Relaxed structures from a DFT study of NH2 adsorbed on fluorinated monoclinic HfO2(-111), with 18.3 F per nm²

They can include metastable forms and reference structures, such as a clean host or a free molecule. Learned potentials proposed many of the starting structures, and made any amorphous part.

A slab (F48H2Hf36NO48, net moment 1 μB), relaxed in r2SCAN+rVV10 with the first 48 atoms held:
135
Lattice="11.8704 0 0 -4.9449 11.0328 0 0 0 28" pbc="T T F"
F 9.338 1.95 5.002
F 3.736 5.632 5
F -1.868 9.308 5
F 6.496 1.331 5.55
F 0.893 5.012 5.549
F 7.156 8.689 5.55
F 2.478 2.905 5.79
F 8.741 6.584 5.793
F 3.136 10.257 5.793
F -0.059 2.375 5.91
F 6.208 6.051 5.912
F 0.603 9.726 5.913
F 7.902 3.656 6.112
F 2.297 7.333 6.113
F -3.308 11.009 6.113
F 10.588 0.273 6.436
F 4.982 3.952 6.436
F -0.624 7.63 6.437
O 4.238 0.622 6.831
Hf 9.644 2.478 6.787
O -1.368 4.301 6.831
Hf 4.039 6.155 6.787
O 4.898 7.978 6.832
Hf -1.566 9.832 6.787
Hf 6.326 0.195 7.047
Hf 0.721 3.875 7.045
Hf 6.986 7.552 7.046
Hf 3.796 2.488 7.232
Hf -1.809 6.166 7.234
Hf 4.457 9.844 7.234
F 8.348 0.873 7.5
F 2.743 4.551 7.499
F -2.862 8.229 7.502
Hf 0.484 0.349 7.714
Hf 6.749 4.027 7.713
Hf 1.143 7.705 7.713
F 1.806 2.053 7.871
O 5.873 2.157 7.941
F 8.072 5.729 7.873
O 0.267 5.835 7.941
F 2.467 9.407 7.875
O 6.533 9.512 7.942
O -0.677 2.062 8.205
O 5.588 5.74 8.205
O -0.017 9.419 8.206
O 8.494 3.226 8.455
O 2.889 6.904 8.455
O -2.716 10.583 8.455
O 3.812 2.913 9.183
O -1.791 6.588 9.173
O 4.472 10.275 9.167
O 6.597 0.208 9.489
O 1.009 3.887 9.507
O 7.264 7.557 9.477
O 0.212 0.255 9.816
O 6.474 3.93 9.82
O 0.876 7.602 9.817
Hf 5.493 1.983 10.124
Hf -0.111 5.656 10.108
Hf 6.167 9.327 10.085
O 4.865 7.779 10.247
O 4.21 0.417 10.284
Hf -0.285 2.324 10.301
O -1.4 4.1 10.258
Hf 5.979 5.994 10.29
Hf 0.368 9.669 10.289
O 9.642 1.686 10.548
Hf 8.531 3.468 10.514
O 4.027 5.365 10.541
Hf 2.932 7.155 10.494
O -1.58 9.038 10.516
Hf -2.684 10.818 10.507
Hf 8.349 0.131 10.71
Hf 2.77 3.79 10.747
Hf -2.849 7.482 10.724
O 1.768 1.844 10.992
O 8.033 5.528 10.977
O 2.417 9.208 10.986
O 7.254 1.906 11.341
O -3.974 9.252 11.33
O 1.646 5.582 11.367
O 5.085 10.203 11.628
O 4.423 2.842 11.695
O -1.156 6.548 11.656
O -0.226 2.64 12.348
O 6.024 6.297 12.329
O 0.383 9.876 12.35
O 8.892 3.723 12.617
O 3.277 7.398 12.593
O -2.343 11.012 12.591
O 3.032 10.965 12.847
F 0.135 0.086 12.916
O 2.383 3.606 12.912
F 6.422 3.763 12.941
O -3.241 7.313 12.858
Hf 1.488 1.749 13.072
Hf 7.75 5.455 13.061
F 0.814 7.384 13.106
Hf 2.136 9.119 13.085
F 5.561 1.193 13.333
F 6.157 8.604 13.319
F -0.101 4.999 13.436
Hf 2.011 5.601 13.6
Hf 5.088 10.648 13.566
Hf 7.581 1.913 13.74
Hf 4.493 3.294 13.709
Hf -1.213 6.989 13.653
Hf -3.683 9.307 13.716
O 4.061 5.204 13.817
O 9.676 1.502 13.877
Hf 4.869 7.031 14.02
O -1.631 8.883 13.969
Hf -0.746 10.672 14.02
Hf -1.386 3.346 14.057
F 3.304 1.69 14.235
F -2.41 5.482 14.379
F 3.921 9.15 14.369
F 0.383 2.178 14.695
F 6.59 5.804 14.675
F 1.015 9.56 14.697
F 2.714 7.051 14.882
F -2.964 10.806 14.894
F 5.992 2.798 15.005
F 8.424 3.332 14.95
F 6.392 10.262 15.019
F 7.535 0.721 15.228
F 1.673 4.669 15.235
F 7.997 8.159 15.22
F -0.224 6.788 15.285
F 4.467 0.176 15.825
N 3.752 3.531 15.926
F -1.066 3.823 15.854
F 5.117 7.395 15.858
H 3.403 2.766 16.507
H 3.794 4.38 16.49

A slab (F48H2Hf36NO48, net moment 1 μB), relaxed in r2SCAN+rVV10 with the first 48 atoms held:
135
Lattice="11.8704 0 0 -4.9449 11.0328 0 0 0 28" pbc="T T F"
F 9.338 1.95 5.002
F 3.736 5.632 5
F -1.868 9.308 5
F 6.496 1.331 5.55
F 0.893 5.012 5.549
F 7.156 8.689 5.55
F 2.478 2.905 5.79
F 8.741 6.584 5.793
F 3.136 10.257 5.793
F -0.059 2.375 5.91
F 6.208 6.051 5.912
F 0.603 9.726 5.913
F 7.902 3.656 6.112
F 2.297 7.333 6.113
F -3.308 11.009 6.113
F 10.588 0.273 6.436
F 4.982 3.952 6.436
F -0.624 7.63 6.437
O 4.238 0.622 6.831
Hf 9.644 2.478 6.787
O -1.368 4.301 6.831
Hf 4.039 6.155 6.787
O 4.898 7.978 6.832
Hf -1.566 9.832 6.787
Hf 6.326 0.195 7.047
Hf 0.721 3.875 7.045
Hf 6.986 7.552 7.046
Hf 3.796 2.488 7.232
Hf -1.809 6.166 7.234
Hf 4.457 9.844 7.234
F 8.348 0.873 7.5
F 2.743 4.551 7.499
F -2.862 8.229 7.502
Hf 0.484 0.349 7.714
Hf 6.749 4.027 7.713
Hf 1.143 7.705 7.713
F 1.806 2.053 7.871
O 5.873 2.157 7.941
F 8.072 5.729 7.873
O 0.267 5.835 7.941
F 2.467 9.407 7.875
O 6.533 9.512 7.942
O -0.677 2.062 8.205
O 5.588 5.74 8.205
O -0.017 9.419 8.206
O 8.494 3.226 8.455
O 2.889 6.904 8.455
O -2.716 10.583 8.455
O 3.812 2.913 9.183
O -1.791 6.588 9.173
O 4.472 10.275 9.167
O 6.597 0.208 9.489
O 1.009 3.887 9.507
O 7.264 7.557 9.477
O 0.212 0.255 9.816
O 6.474 3.93 9.82
O 0.876 7.602 9.817
Hf 5.493 1.983 10.124
Hf -0.111 5.656 10.108
Hf 6.167 9.327 10.085
O 4.865 7.779 10.247
O 4.21 0.417 10.284
Hf -0.284 2.324 10.301
O -1.4 4.1 10.258
Hf 5.979 5.994 10.291
Hf 0.368 9.669 10.289
O 9.642 1.686 10.547
Hf 8.531 3.468 10.514
O 4.027 5.365 10.541
Hf 2.932 7.155 10.494
O -1.58 9.038 10.516
Hf -2.684 10.818 10.507
Hf 8.349 0.132 10.71
Hf 2.77 3.789 10.746
Hf -2.849 7.482 10.724
O 1.768 1.844 10.992
O 8.033 5.528 10.977
O 2.417 9.208 10.986
O 7.255 1.906 11.341
O -3.974 9.252 11.33
O 1.646 5.582 11.367
O 5.085 10.203 11.629
O 4.423 2.842 11.695
O -1.156 6.548 11.656
O -0.226 2.64 12.348
O 6.024 6.297 12.329
O 0.384 9.876 12.35
O 8.893 3.723 12.617
O 3.277 7.398 12.593
O -2.343 11.012 12.591
O 3.032 10.965 12.847
F 0.134 0.086 12.917
O 2.383 3.607 12.913
F 6.423 3.763 12.942
O -3.241 7.313 12.858
Hf 1.488 1.749 13.072
Hf 7.75 5.455 13.061
F 0.814 7.384 13.107
Hf 2.136 9.119 13.085
F 5.561 1.192 13.333
F 6.157 8.604 13.319
F -0.101 5 13.436
Hf 2.012 5.602 13.6
Hf 5.087 10.648 13.566
Hf 7.581 1.913 13.74
Hf 4.493 3.294 13.709
Hf -1.213 6.989 13.653
Hf -3.683 9.307 13.715
O 4.062 5.204 13.816
O 9.676 1.503 13.877
Hf 4.87 7.031 14.02
O -1.631 8.883 13.969
Hf -0.746 10.672 14.02
Hf -1.386 3.346 14.057
F 3.304 1.689 14.235
F -2.41 5.482 14.378
F 3.92 9.15 14.368
F 0.383 2.179 14.695
F 6.591 5.804 14.675
F 1.015 9.56 14.697
F 2.715 7.051 14.882
F -2.965 10.806 14.894
F 5.991 2.798 15.005
F 8.423 3.332 14.95
F 6.39 10.262 15.02
F 7.535 0.721 15.229
F 1.673 4.671 15.236
F 7.996 8.159 15.219
F -0.224 6.789 15.286
F 4.466 0.175 15.826
N 3.746 3.531 15.924
F -1.066 3.823 15.854
F 5.117 7.395 15.859
H 3.385 2.772 16.504
H 3.795 4.38 16.487

A slab (F48H2Hf36NO48, net moment 1 μB), relaxed in r2SCAN+rVV10 with the first 48 atoms held:
135
Lattice="11.8704 0 0 -4.9449 11.0328 0 0 0 28" pbc="T T F"
F 9.338 1.95 5.002
F 3.736 5.632 5
F -1.868 9.308 5
F 6.496 1.331 5.55
F 0.893 5.012 5.549
F 7.156 8.689 5.55
F 2.478 2.905 5.79
F 8.741 6.584 5.793
F 3.136 10.257 5.793
F -0.059 2.375 5.91
F 6.208 6.051 5.912
F 0.603 9.726 5.913
F 7.902 3.656 6.112
F 2.297 7.333 6.113
F -3.308 11.009 6.113
F 10.588 0.273 6.436
F 4.982 3.952 6.436
F -0.624 7.63 6.437
O 4.238 0.622 6.831
Hf 9.644 2.478 6.787
O -1.368 4.301 6.831
Hf 4.039 6.155 6.787
O 4.898 7.978 6.832
Hf -1.566 9.832 6.787
Hf 6.326 0.195 7.047
Hf 0.721 3.875 7.045
Hf 6.986 7.552 7.046
Hf 3.796 2.488 7.232
Hf -1.809 6.166 7.234
Hf 4.457 9.844 7.234
F 8.348 0.873 7.5
F 2.743 4.551 7.499
F -2.862 8.229 7.502
Hf 0.484 0.349 7.714
Hf 6.749 4.027 7.713
Hf 1.143 7.705 7.713
F 1.806 2.053 7.871
O 5.873 2.157 7.941
F 8.072 5.729 7.873
O 0.267 5.835 7.941
F 2.467 9.407 7.875
O 6.533 9.512 7.942
O -0.677 2.062 8.205
O 5.588 5.74 8.205
O -0.017 9.419 8.206
O 8.494 3.226 8.455
O 2.889 6.904 8.455
O -2.716 10.583 8.455
O 3.816 2.932 9.16
O -1.801 6.585 9.197
O 4.479 10.257 9.177
O 6.604 0.208 9.476
O 0.991 3.897 9.503
O 7.288 7.556 9.535
O 0.216 0.238 9.817
O 6.483 3.939 9.819
O 0.868 7.613 9.821
Hf 5.49 1.98 10.095
Hf 6.159 9.326 10.116
O 4.194 0.422 10.222
Hf -0.118 5.675 10.155
Hf -0.289 2.316 10.269
O -1.395 4.094 10.292
Hf 5.995 6.001 10.321
O 4.872 7.778 10.259
Hf 0.372 9.679 10.292
O 9.625 1.68 10.499
Hf 8.528 3.468 10.5
O 4.047 5.373 10.55
Hf 2.928 7.155 10.507
Hf -2.667 10.825 10.479
O -1.577 9.038 10.551
Hf 8.368 0.122 10.711
Hf 2.76 3.819 10.709
Hf -2.813 7.434 10.794
O 1.764 1.848 10.953
O 2.423 9.216 10.968
O 8.041 5.501 11.056
O 7.226 1.896 11.33
O 1.662 5.611 11.351
O -3.953 9.25 11.391
O 4.402 2.819 11.634
O -1.188 6.512 11.726
O 5.133 10.226 11.672
O -0.288 2.472 12.323
O 0.453 10.074 12.321
O 6.058 6.34 12.363
O 2.579 0.02 12.59
O 8.857 3.58 12.585
O 3.292 7.453 12.6
O 2.343 3.616 12.821
F 6.329 3.76 12.947
O 3.055 11.008 12.851
Hf 1.481 1.767 13.032
O -3.25 7.271 13.009
F 0.818 7.482 12.982
Hf 2.14 9.165 13.053
F 0.167 0.029 13.205
Hf 7.74 5.372 13.155
F 0.004 4.846 13.328
F 5.496 1.349 13.429
F 6.215 8.705 13.501
Hf -3.513 9.292 13.521
Hf 7.576 1.987 13.598
Hf 4.356 3.322 13.621
Hf 1.983 5.614 13.725
O -1.502 8.917 13.693
Hf 5.061 10.688 13.677
O 4.063 5.241 13.752
Hf -1.105 6.982 13.836
O 9.584 1.553 14.008
Hf -1.351 3.313 13.986
Hf 4.865 7.056 14.009
Hf -0.715 10.741 14.052
F -2.245 5.281 14.164
F 3.202 1.757 14.341
F 3.848 9.183 14.369
F 0.413 2.264 14.669
F 6.627 5.958 14.726
F 0.992 9.523 14.676
F 7.962 3.631 14.775
F 2.859 7.018 14.946
F -2.815 10.665 14.909
F 0.453 6.413 15.029
F 7.296 0.979 15.191
F 5.365 3.141 15.238
F 2.086 4.371 15.188
F 5.945 10.484 15.377
F -1.942 7.238 15.572
N 7.829 8.574 15.585
F -1.285 3.659 15.838
F 5.226 7.601 15.823
F 4.488 0.084 15.878
H 6.983 8.101 15.926
H -3.425 8.816 16.359
